Relaxed crystal structures

GdPt2Si (Pnma), relaxed in PBE:
{"group": "Pnma", "cell": {"a": 7.42, "b": 6.969, "c": 5.575}, "sites": [["Gd", "4c", 0.0265, 0.25, 0.1362], ["Pt", "8d", 0.1791, 0.0512, 0.5916], ["Si", "4c", 0.3776, 0.25, 0.8625]]}

GdPt2Be (Pnma), relaxed in r2SCAN:
{"group": "Pnma", "cell": {"a": 6.955, "b": 6.991, "c": 5.385}, "sites": [["Gd", "4c", 0.0252, 0.25, 0.1219], ["Pt", "8d", 0.1748, 0.052, 0.6115], ["Be", "4c", 0.3836, 0.25, 0.8719]]}

GdIrB2 (Pnma), relaxed in r2SCAN:
{"group": "Pnma", "cell": {"a": 5.948, "b": 5.36, "c": 6.392}, "sites": [["Gd", "4c", 0.0095, 0.25, 0.6614], ["Ir", "4c", 0.1888, 0.25, 0.182], ["B", "8d", 0.3738, 0.0911, 0.4642]]}

GdScPt2 (Pnma), relaxed in r2SCAN:
{"group": "Pnma", "cell": {"a": 6.958, "b": 6.93, "c": 6.876}, "sites": [["Gd", "4c", 0.0162, 0.25, 0.1956], ["Pt", "8d", 0.2093, 0.0416, 0.5375], ["Sc", "4c", 0.4109, 0.25, 0.807]]}

GdRh2Si (Pnma), relaxed in r2SCAN:
{"group": "Pnma", "cell": {"a": 6.951, "b": 6.943, "c": 5.562}, "sites": [["Gd", "4c", 0.0165, 0.25, 0.1292], ["Rh", "8d", 0.1734, 0.0485, 0.6145], ["Si", "4c", 0.3843, 0.25, 0.8721]]}
